Relaxed surfaces of La3Y2Ga3O12 (Ia-3d)

Miller indices refer to the conventional cell with roughly a = 13.1 Å. A slab's termination, or an adsorbate's site, needn't be the most stable one. Unless it was free, the lattice is the bulk crystal's, which may come from another functional.

A (210) slab (48 Ga, 48 La, 192 O and 32 Y atoms), relaxed in r2SCAN with the first 128 atoms held:
320
Lattice="13.1247 0 0 0 29.3477 0 0 0 27.2743" pbc="T T F"
O 10.266 1.207 11.536
La 0 5.87 11.544
Ga 6.562 5.87 11.544
O 4.485 12.219 11.523
O 9.421 15.881 11.536
Ga 0 20.543 11.544
La 6.562 20.543 11.544
O 2.077 26.893 11.523
O 12.377 3.486 11.699
O 2.533 5.29 11.727
O 7.31 18.16 11.699
O 4.029 19.964 11.727
O 1.204 8.049 11.798
O 5.358 22.723 11.798
O 6.14 1.411 12.148
O 7.31 4.241 12.077
O 0.422 16.085 12.148
O 12.377 18.915 12.077
La 1.641 0 12.278
Ga 4.922 0 12.278
La 8.203 0 12.278
Ga 11.484 0 12.278
Ga 3.281 3.668 12.278
La 9.844 3.668 12.278
Y 3.281 7.337 12.278
Y 9.844 7.337 12.278
Ga 3.281 11.005 12.278
La 9.844 11.005 12.278
Ga 1.641 14.674 12.278
La 4.922 14.674 12.278
Ga 8.203 14.674 12.278
La 11.484 14.674 12.278
Ga 3.281 18.342 12.278
La 9.844 18.342 12.278
Y 3.281 22.011 12.278
Y 9.844 22.011 12.278
Ga 3.281 25.679 12.278
La 9.844 25.679 12.278
O 0.422 13.262 12.409
O 6.14 27.936 12.409
O 12.377 10.432 12.48
O 7.31 25.106 12.48
O 5.358 6.625 12.758
O 4.029 9.384 12.829
O 1.204 21.298 12.758
O 2.533 24.057 12.829
O 7.31 11.188 12.857
O 12.377 25.862 12.857
O 2.077 2.455 13.033
Ga 0 8.804 13.012
La 6.562 8.804 13.012
O 9.421 13.466 13.021
O 4.485 17.129 13.033
La 0 23.478 13.012
Ga 6.562 23.478 13.012
O 10.266 28.14 13.021
O 11.921 7.38 13.136
O 7.766 22.054 13.136
O 12.702 0.742 13.486
O 6.985 15.416 13.486
O 9.096 9.006 13.585
O 10.591 23.68 13.585
O 3.704 0.131 13.69
Y 0 2.935 13.745
Y 6.562 2.935 13.745
O 4.485 3.793 13.702
O 2.859 14.804 13.69
Y 0 17.609 13.745
Y 6.562 17.609 13.745
O 2.077 18.467 13.702
O 8.639 2.077 13.789
O 9.421 5.739 13.801
O 11.048 16.751 13.789
O 10.266 20.413 13.801
O 2.533 11.538 13.906
O 4.029 26.211 13.906
O 0.422 5.127 14.005
O 6.14 19.801 14.005
O 5.358 13.163 14.355
O 1.204 27.837 14.355
O 11.048 3.415 14.458
O 2.859 7.077 14.47
La 0 11.739 14.479
Ga 6.562 11.739 14.479
O 8.639 18.089 14.458
O 3.704 21.751 14.47
Ga 0 26.413 14.479
La 6.562 26.413 14.479
O 0.748 9.355 14.634
O 5.814 24.029 14.634
O 10.591 11.16 14.662
O 11.921 13.919 14.733
O 9.096 25.834 14.662
O 7.766 28.593 14.733
O 5.814 10.111 15.011
O 0.748 24.785 15.011
O 6.985 7.281 15.082
O 12.702 21.955 15.082
La 3.281 2.201 15.213
Ga 9.844 2.201 15.213
Ga 1.641 5.87 15.213
La 4.922 5.87 15.213
Ga 8.203 5.87 15.213
La 11.484 5.87 15.213
La 3.281 9.538 15.213
Ga 9.844 9.538 15.213
Y 3.281 13.206 15.213
Y 9.844 13.206 15.213
La 3.281 16.875 15.213
Ga 9.844 16.875 15.213
La 1.641 20.543 15.213
Ga 4.922 20.543 15.213
La 8.203 20.543 15.213
Ga 11.484 20.543 15.213
La 3.281 24.212 15.213
Ga 9.844 24.212 15.213
Y 3.281 27.88 15.213
Y 9.844 27.88 15.213
O 6.985 4.458 15.343
O 12.702 19.132 15.343
O 5.814 1.628 15.414
O 0.748 16.302 15.414
O 7.766 12.494 15.693
O 11.921 27.168 15.693
O 10.591 0.579 15.764
O 0.748 2.384 15.792
O 9.096 15.253 15.764
O 5.814 17.058 15.792
O 10.976 4.937 7.988
Y 12.855 5.864 8.044
Y 6.507 6.053 8.031
O 8.711 19.611 7.988
Y 6.832 20.538 8.044
Y 0.055 20.726 8.031
O 3.554 3.525 8.051
O 1.738 6.788 8.075
O 10.195 8.784 8.127
O 3.008 18.199 8.051
O 4.824 21.462 8.075
O 9.492 23.458 8.127
O 6.111 8.034 8.213
O 4.158 14.545 8.209
O 0.451 22.708 8.213
O 2.404 29.219 8.209
O 5.506 1.385 8.621
O 9.137 14.089 8.632
La 6.4 14.573 8.637
O 1.056 16.059 8.621
O 10.55 28.763 8.632
La 0.162 29.247 8.637
O 8.404 6.249 8.68
O 3.672 10.079 8.695
O 11.283 20.923 8.68
O 2.891 24.753 8.695
O 5.756 12.451 8.942
O 0.806 27.125 8.942
O 11.972 1.981 8.973
O 7.715 16.655 8.973
Y 3.323 1.613 9.142
O 0.817 12.96 9.052
Ga 0.198 14.587 9.099
Y 3.24 16.286 9.142
O 5.745 27.634 9.052
Ga 6.365 29.261 9.099
La 3.418 12.493 9.213
La 3.144 27.166 9.213
Ga 9.754 5.091 9.271
La 3.092 5.203 9.269
La 8.339 8.741 9.263
La 1.726 8.788 9.306
O 12.805 10.021 9.349
Ga 9.933 19.765 9.271
La 3.47 19.877 9.269
La 11.348 23.415 9.263
La 4.836 23.461 9.306
O 6.882 24.695 9.349
Y 9.952 1.458 9.354
Ga 11.45 8.809 9.419
Ga 4.911 8.917 9.376
Y 9.735 16.132 9.354
Ga 8.237 23.482 9.419
Ga 1.651 23.591 9.376
O 0.631 4.523 9.494
O 5.931 19.197 9.494
O 12.493 7.253 9.62
Ga 9.643 12.711 9.589
O 7.194 21.926 9.62
Ga 10.044 27.385 9.589
O 8.961 3.42 9.772
O 10.726 18.094 9.772
O 7.848 0.644 9.884
O 5.842 5.321 9.881
O 11.839 15.318 9.884
O 0.72 19.995 9.881
O 8.643 11.287 10.045
O 11.044 25.961 10.045
Ga 13.115 2.871 10.086
O 3.77 7.633 10.14
Ga 6.572 17.545 10.086
O 2.792 22.306 10.14
O 1.276 1.548 10.241
La 6.416 2.906 10.168
O 5.287 16.222 10.241
La 0.146 17.58 10.168
O 6.184 9.537 10.598
O 0.378 24.211 10.598
Y 0.046 11.659 10.703
Y 6.516 26.333 10.703
O 4.104 3.099 10.768
Y 6.52 11.713 10.78
O 11.041 12.62 10.756
O 2.458 17.773 10.768
Y 0.042 26.387 10.78
O 8.646 27.294 10.756
O 10.238 8.999 10.893
O 2.071 10.907 10.913
O 2.811 14.617 10.859
O 9.449 23.672 10.893
O 4.491 25.581 10.913
O 3.751 29.291 10.859
O 10.426 5.585 10.999
O 9.261 20.259 10.999
O 7.042 13.927 11.07
O 12.645 28.601 11.07
O 7.761 7.278 11.47
O 11.926 21.952 11.47
Ga 6.615 0.016 15.951
La 13.097 0.055 16.046
O 10.995 8.319 16.015
La 6.59 14.729 16.046
Ga 13.072 14.69 15.951
O 8.692 22.993 16.015
O 2.871 4.681 16.055
O 3.692 19.355 16.055
O 1.225 13.366 16.178
O 5.337 28.04 16.178
O 2.55 0.255 16.497
O 0.523 6.668 16.456
O 4.012 14.929 16.497
O 6.039 21.342 16.456
O 8.574 9.641 16.599
O 11.113 24.314 16.599
O 9.356 5.974 16.659
Y 13.07 8.896 16.685
O 10.331 20.647 16.659
Y 6.617 23.57 16.685
O 4.454 7.852 16.77
Y 6.557 8.74 16.756
O 3.581 11.655 16.832
O 2.108 22.526 16.77
Y 0.005 23.414 16.756
O 2.981 26.329 16.832
O 9.157 2.72 16.885
O 12.612 11.084 16.901
O 10.53 17.394 16.885
O 7.075 25.758 16.901
O 11.897 4.468 17.219
O 7.79 19.142 17.219
La 6.646 2.85 17.34
La 13.041 17.524 17.34
Ga 13.028 2.978 17.402
Ga 6.659 17.652 17.402
O 7.434 0.644 17.495
O 2.062 9.257 17.457
O 10.105 13.03 17.507
O 12.253 15.317 17.495
O 4.5 23.931 17.457
O 9.583 27.704 17.507
Ga 5.116 11.853 17.698
Ga 1.446 26.527 17.698
O 4.077 2.31 17.826
O 5.296 5.074 17.763
O 2.485 16.983 17.826
O 1.266 19.748 17.763
O 11.977 1.553 17.944
Ga 2.994 7.787 17.862
La 8.191 11.562 17.937
O 6.224 13.227 17.909
O 7.71 16.227 17.944
Ga 3.568 22.461 17.862
La 11.496 26.236 17.937
O 0.339 27.9 17.909
Ga 3.525 0.58 18.007
La 9.777 0.677 17.987
Ga 3.037 15.254 18.007
La 9.91 15.351 17.987
Y 9.857 4.525 18.122
O 6.084 10.407 18.149
Y 9.83 19.199 18.122
O 0.478 25.081 18.149
Y 3.135 4.378 18.174
Ga 11.386 11.7 18.232
Y 3.427 19.052 18.174
Ga 8.301 26.373 18.232
La 10.016 8.12 18.309
La 1.356 12.148 18.31
La 9.671 22.794 18.309
La 5.206 26.822 18.31
O 7.376 7.46 18.434
O 12.311 22.134 18.434
O 1.116 3.778 18.545
Ga 6.794 5.811 18.482
O 5.446 18.452 18.545
Ga 12.893 20.484 18.482
O 12.315 8.138 18.553
O 7.372 22.812 18.553
La 13.033 6.022 18.805
O 10.103 10.508 18.801
La 6.654 20.696 18.805
O 9.584 25.182 18.801
O 7.756 4.346 18.898
O 2.526 6.414 18.866
O 11.931 19.02 18.898
O 4.036 21.087 18.866
O 2.613 13.933 19.038
O 3.95 28.607 19.038
O 10.738 6.037 19.302
O 12.592 12.432 19.338
O 8.949 20.711 19.302
O 7.095 27.106 19.338

A (211) slab (24 Ga, 24 La, 96 O and 16 Y atoms), relaxed in r2SCAN with the first 66 atoms held:
160
Lattice="11.3663 0 0 0 18.5611 0 0 0 26.8674" pbc="T T F"
O 1.387 2.873 11.615
O 7.07 6.408 11.615
La 8.525 2.32 11.68
O 4.296 2.873 11.745
Y 0 4.64 11.68
Y 5.683 4.64 11.68
O 9.979 6.408 11.745
La 2.842 6.96 11.68
La 8.525 11.601 11.68
Y 0 13.921 11.68
Y 5.683 13.921 11.68
La 2.842 16.241 11.68
O 7.054 9.511 12.185
O 1.371 18.331 12.185
Ga 4.736 1.16 12.35
Ga 10.419 8.12 12.35
La 4.736 10.441 12.35
La 10.419 17.401 12.35
O 6.566 0.828 12.53
O 0.883 8.453 12.53
O 10.843 11.923 12.567
O 5.16 15.918 12.567
O 7.558 13.691 12.898
O 1.875 14.151 12.898
O 2.418 11.048 13.073
O 8.101 16.794 13.073
O 9.979 3.7 13.178
O 7.07 3.813 13.243
O 1.387 5.468 13.243
O 4.296 5.58 13.178
O 4.672 12.751 13.311
O 10.355 15.091 13.311
O 9.452 0.94 13.551
O 3.769 8.341 13.551
La 2.842 3.48 13.689
La 8.525 5.8 13.689
Ga 2.842 12.761 13.689
Ga 8.525 15.081 13.689
O 3.769 1.17 13.949
O 9.452 8.111 13.949
O 8.589 11.278 14.161
O 2.906 16.564 14.161
Y 1.894 0 14.359
Y 7.578 0 14.359
Ga 10.419 2.32 14.359
Ga 4.736 6.96 14.359
Y 1.894 9.281 14.359
Y 7.578 9.281 14.359
Ga 10.419 11.601 14.359
Ga 4.736 16.241 14.359
O 0.883 1.998 14.557
O 6.566 7.283 14.557
O 5.703 10.451 14.769
O 0.019 17.391 14.769
Ga 6.63 3.48 15.029
Ga 0.947 5.8 15.029
La 6.63 12.761 15.029
La 0.947 15.081 15.029
O 0.019 10.22 15.167
O 5.703 17.621 15.167
O 4.8 3.47 15.407
O 10.483 5.81 15.407
O 10.859 12.981 15.54
O 2.402 13.093 15.475
O 8.085 14.748 15.475
O 5.176 14.861 15.54
O 3.494 13.021 8.033
O 9.178 14.821 8.033
O 6.456 13.237 8.194
O 0.773 14.605 8.194
O 5.721 10.212 8.338
La 10.616 13.102 8.275
La 4.933 14.74 8.275
O 0.038 17.63 8.338
O 4.715 2.062 8.676
O 10.398 7.218 8.676
O 11.163 10.559 8.804
O 5.48 17.283 8.804
Y 9.401 9.349 9.009
Y 3.967 9.495 9.003
Ga 6.584 11.656 9.004
Ga 0.901 16.186 9.004
Y 9.651 18.347 9.003
Y 3.718 18.493 9.009
Ga 6.372 2.196 9.254
Ga 0.689 7.085 9.254
O 8.366 11.188 9.313
O 2.683 16.654 9.313
O 2.018 1.331 9.48
O 7.701 7.949 9.48
O 7.67 0.996 9.579
O 1.987 8.284 9.579
La 2.936 3.487 9.738
La 8.619 5.794 9.738
Ga 2.847 12.839 9.669
Ga 8.53 15.003 9.669
O 6.915 3.728 10.05
O 1.232 5.552 10.05
O 1.088 12.722 10.221
O 6.771 15.119 10.221
O 3.283 11.004 10.316
O 8.966 16.838 10.316
O 9.697 3.939 10.447
O 4.014 5.342 10.447
O 9.493 13.639 10.566
O 3.81 14.202 10.566
O 10.483 0.82 10.768
O 4.8 8.46 10.768
La 0.873 10.473 10.797
La 6.556 17.369 10.797
O 6.173 11.882 10.943
O 0.49 15.96 10.943
Ga 0.967 1.145 10.953
Ga 6.65 8.136 10.953
O 9.942 9.428 11.155
O 4.259 18.413 11.155
O 7.1 1.772 15.63
O 1.417 7.509 15.63
O 1.864 4.464 15.906
O 7.547 4.817 15.906
O 9.96 2.75 16.13
O 4.277 6.53 16.13
O 2.777 10.092 16.34
O 8.46 17.749 16.34
La 4.704 1.258 16.385
La 10.387 8.023 16.385
Ga 4.734 10.387 16.386
Ga 10.417 17.455 16.386
O 8.325 9.437 16.608
O 2.641 18.404 16.608
La 1.038 11.589 16.774
La 6.722 16.253 16.774
Y 9.55 13.846 16.943
Y 3.867 13.996 16.943
O 4.814 12.129 16.968
O 10.497 15.713 16.968
La 0.918 2.332 17.071
Y 3.765 4.543 17.129
Y 9.448 4.737 17.129
La 6.601 6.949 17.071
O 7.774 12.533 17.178
O 2.091 15.309 17.178
Ga 8.701 11 17.321
Ga 3.018 16.841 17.321
O 10.791 0.358 17.427
O 5.108 8.923 17.427
La 8.615 1.374 17.487
O 3.126 2.506 17.508
O 8.809 6.774 17.508
La 2.932 7.907 17.487
O 10.309 11.644 17.88
O 4.626 16.197 17.88
O 6.171 1.754 18.266
O 11.363 4.306 18.298
O 5.68 4.974 18.298
O 0.488 7.527 18.266
Ga 6.593 3.48 18.527
Ga 0.91 5.801 18.527
O 8.385 3.453 18.614
O 2.702 5.828 18.614

A (210) slab (48 Ga, 48 La, 192 O and 32 Y atoms), relaxed in r2SCAN with the first 126 atoms held:
320
Lattice="13.1247 0 0 0 29.3477 0 0 0 27.3791" pbc="T T F"
Ga 0 2.935 11.544
La 6.562 2.935 11.544
O 10.266 12.947 11.536
La 0 17.609 11.544
Ga 6.562 17.609 11.544
O 9.421 27.62 11.536
O 7.31 0.551 11.699
O 4.029 2.355 11.727
O 12.377 15.225 11.699
O 2.533 17.029 11.727
O 5.358 5.114 11.798
O 1.204 19.788 11.798
O 12.377 1.307 12.077
O 6.14 13.151 12.148
O 7.31 15.981 12.077
O 0.422 27.824 12.148
Ga 3.281 0.734 12.278
La 9.844 0.734 12.278
Y 3.281 4.402 12.278
Y 9.844 4.402 12.278
Ga 3.281 8.071 12.278
La 9.844 8.071 12.278
La 1.641 11.739 12.278
Ga 4.922 11.739 12.278
La 8.203 11.739 12.278
Ga 11.484 11.739 12.278
Ga 3.281 15.408 12.278
La 9.844 15.408 12.278
Y 3.281 19.076 12.278
Y 9.844 19.076 12.278
Ga 3.281 22.744 12.278
La 9.844 22.744 12.278
Ga 1.641 26.413 12.278
La 4.922 26.413 12.278
Ga 8.203 26.413 12.278
La 11.484 26.413 12.278
O 6.14 10.328 12.409
O 0.422 25.001 12.409
O 7.31 7.498 12.48
O 12.377 22.171 12.48
O 1.204 3.69 12.758
O 2.533 6.449 12.829
O 5.358 18.364 12.758
O 4.029 21.123 12.829
O 12.377 8.253 12.857
O 7.31 22.927 12.857
La 0 5.87 13.012
Ga 6.562 5.87 13.012
O 10.266 10.532 13.021
O 2.077 14.194 13.033
Ga 0 20.543 13.012
La 6.562 20.543 13.012
O 9.421 25.205 13.021
O 4.485 28.868 13.033
O 7.766 4.445 13.136
O 11.921 19.119 13.136
O 12.702 12.482 13.486
O 6.985 27.155 13.486
O 10.591 6.071 13.585
O 9.096 20.745 13.585
Y 0 0 13.745
Y 6.562 0 13.745
O 2.077 0.858 13.702
O 3.704 11.87 13.69
Y 0 14.674 13.745
Y 6.562 14.674 13.745
O 4.485 15.532 13.702
O 2.859 26.543 13.69
O 10.266 2.804 13.801
O 8.639 13.816 13.789
O 9.421 17.478 13.801
O 11.048 28.49 13.789
O 4.029 8.603 13.906
O 2.533 23.277 13.906
O 6.14 2.192 14.005
O 0.422 16.866 14.005
O 1.204 10.228 14.355
O 5.358 24.902 14.355
O 8.639 0.48 14.458
O 3.704 4.142 14.47
Ga 0 8.804 14.479
La 6.562 8.804 14.479
O 11.048 15.154 14.458
O 2.859 18.816 14.47
La 0 23.478 14.479
Ga 6.562 23.478 14.479
O 5.814 6.421 14.634
O 0.748 21.094 14.634
O 9.096 8.225 14.662
O 7.766 10.984 14.733
O 10.591 22.899 14.662
O 11.921 25.658 14.733
O 0.748 7.176 15.011
O 5.814 21.85 15.011
O 12.702 4.346 15.082
O 6.985 19.02 15.082
La 1.641 2.935 15.213
Ga 4.922 2.935 15.213
La 8.203 2.935 15.213
Ga 11.484 2.935 15.213
La 3.281 6.603 15.213
Ga 9.844 6.603 15.213
Y 3.281 10.272 15.213
Y 9.844 10.272 15.213
La 3.281 13.94 15.213
Ga 9.844 13.94 15.213
Ga 1.641 17.609 15.213
La 4.922 17.609 15.213
Ga 8.203 17.609 15.213
La 11.484 17.609 15.213
La 3.281 21.277 15.213
Ga 9.844 21.277 15.213
Y 3.281 24.946 15.213
Y 9.844 24.946 15.213
La 3.281 28.614 15.213
Ga 9.844 28.614 15.213
O 12.702 1.523 15.343
O 6.985 16.197 15.343
O 5.814 13.367 15.414
O 0.748 28.041 15.414
O 11.921 9.559 15.693
O 7.766 24.233 15.693
O 10.591 12.318 15.764
O 0.748 14.123 15.792
O 9.096 26.992 15.764
O 5.814 28.797 15.792
O 2.968 0.604 8.036
O 8.714 1.987 7.972
Y 6.839 2.923 8.043
Y 0.07 3.083 8.018
O 11.083 16.659 8
Y 12.966 17.546 8.037
Y 6.721 17.84 8.025
O 4.83 3.842 8.065
O 9.503 5.871 8.111
O 1.933 18.354 8.085
O 10.237 20.583 8.09
O 0.467 5.067 8.18
O 2.382 11.606 8.177
O 6.163 19.77 8.203
O 4.145 26.282 8.203
O 11.289 3.294 8.642
O 2.896 7.108 8.629
O 10.545 11.175 8.62
O 5.418 13.255 8.567
O 9.118 25.822 8.623
O 1.055 27.792 8.616
La 0.11 11.568 8.652
O 8.572 18.069 8.703
O 3.661 21.738 8.692
La 6.405 26.323 8.65
O 0.801 9.482 8.935
O 5.713 10.116 9.036
Ga 6.326 11.74 9.003
O 11.995 13.735 8.964
O 5.723 24.185 8.962
O 7.711 28.382 8.972
O 0.812 24.689 9.055
Ga 0.2 26.326 9.103
Y 3.232 28.053 9.127
La 3.116 9.393 9.182
La 3.403 24.309 9.232
Ga 9.938 2.15 9.257
La 3.47 2.274 9.276
La 4.877 5.814 9.324
La 11.359 5.774 9.261
Ga 1.658 5.948 9.344
O 6.891 7.12 9.339
Ga 9.86 16.845 9.287
La 8.398 20.594 9.265
O 12.844 21.758 9.346
Ga 8.249 5.898 9.406
Y 3.299 13.077 9.361
Y 9.979 13.197 9.364
La 3.186 17.092 9.43
Ga 11.49 20.541 9.384
La 1.735 20.594 9.362
Ga 4.945 20.64 9.357
Y 9.738 27.877 9.358
O 5.928 1.578 9.482
O 0.784 16.19 9.464
O 12.593 18.994 9.529
O 7.183 4.348 9.591
Ga 10.046 9.784 9.584
Ga 9.626 24.459 9.593
O 10.739 0.475 9.748
O 8.977 15.201 9.739
O 7.796 12.497 9.779
O 5.875 17.03 9.79
O 0.725 2.376 9.878
O 11.829 27.028 9.878
O 11.055 8.379 10.034
O 8.622 23.021 10.036
O 2.81 4.688 10.114
Ga 0.003 14.593 10.109
O 3.802 19.275 10.124
Ga 6.575 29.284 10.093
La 6.509 14.629 10.212
O 5.289 27.948 10.219
La 0.148 29.327 10.181
O 1.279 13.259 10.25
O 0.395 6.618 10.541
O 4.004 14.944 10.597
O 6.174 21.272 10.585
Y 6.509 8.738 10.715
O 8.623 9.75 10.714
Y 0.044 23.42 10.728
O 11.032 24.323 10.737
O 2.472 0.153 10.756
Y 0.043 8.765 10.824
O 3.776 11.671 10.846
Y 6.492 23.468 10.808
O 2.79 26.33 10.831
O 9.46 6.068 10.871
O 4.46 7.998 10.852
O 10.275 20.708 10.854
O 2.07 22.595 10.898
O 9.26 2.647 10.972
O 12.626 11.006 11.021
O 10.523 17.338 10.995
O 7.054 25.654 11.054
O 11.924 4.34 11.421
O 7.762 19 11.429
O 2.106 9.328 11.516
O 4.454 23.986 11.561
O 3.696 1.718 16.036
O 8.69 5.36 15.974
Ga 6.599 11.72 15.972
O 2.878 16.45 16.016
O 10.997 20.054 15.986
Ga 13.074 26.432 15.961
O 5.331 10.424 16.102
La 6.591 26.488 16.091
La 0.041 11.677 16.215
O 1.219 25.086 16.151
O 6.082 3.695 16.433
O 0.517 18.422 16.431
O 2.617 12.031 16.542
O 4.016 26.654 16.487
O 10.319 3.014 16.634
O 11.121 6.69 16.571
O 2.866 8.627 16.569
O 9.364 17.716 16.644
O 8.564 21.385 16.576
Y 6.614 5.999 16.694
O 4.436 19.625 16.748
Y 13.06 20.634 16.692
O 2.076 4.832 16.771
Y 0.03 5.842 16.776
O 7.141 8.136 16.826
Y 6.555 20.48 16.772
O 3.595 23.377 16.803
O 9.148 14.49 16.854
O 12.601 22.824 16.871
O 10.527 29.116 16.887
O 7.812 1.498 17.226
O 11.897 16.228 17.186
Ga 6.664 0.044 17.414
O 4.497 6.22 17.374
O 7.486 12.403 17.442
La 6.624 14.539 17.377
Ga 13.023 14.716 17.387
O 2.054 21.033 17.444
La 13.044 29.277 17.353
O 9.612 10.119 17.495
O 10.102 24.764 17.497
O 12.255 27.037 17.502
O 4.069 14.22 17.654
O 5.288 16.902 17.722
Ga 5.109 23.595 17.704
O 1.264 2.087 17.763
O 2.487 28.697 17.817
Ga 3.525 4.834 17.879
O 0.445 10.199 17.877
Ga 2.991 19.568 17.868
La 8.191 23.303 17.942
O 6.223 24.958 17.924
O 7.678 27.913 17.923
La 11.625 8.643 17.952
Ga 3.662 12.434 17.971
La 9.773 12.365 17.996
O 11.971 13.326 17.972
Ga 3.046 26.983 18.008
La 9.912 27.104 17.989
Y 9.84 1.62 18.139
O 0.459 7.445 18.141
Ga 1.758 8.81 18.109
Y 9.854 16.23 18.103
O 6.077 22.145 18.147
Y 3.441 1.442 18.174
Ga 8.281 8.735 18.237
Y 3.133 16.169 18.151
Ga 11.382 23.436 18.217
La 9.693 5.248 18.297
La 10.007 19.836 18.312
La 1.361 23.861 18.298
O 12.292 4.495 18.418
O 7.396 19.214 18.425
Ga 12.91 2.869 18.484
O 7.389 5.201 18.537
La 5.031 9.307 18.512
O 1.11 15.572 18.507
Ga 6.802 17.562 18.463
O 12.305 19.878 18.544
O 5.444 0.812 18.55
La 6.667 3.118 18.804
O 9.621 7.564 18.757
La 13.021 17.749 18.81
O 10.101 22.239 18.778
O 11.944 1.393 18.896
O 4.026 3.449 18.86
O 7.75 16.098 18.878
O 2.506 18.207 18.867
O 2.648 25.623 19.001
O 4.654 11.583 19.055
O 8.943 3.1 19.311
O 10.728 17.772 19.282
O 12.601 24.144 19.322
O 3.021 8.876 19.368
O 7.112 9.395 19.395
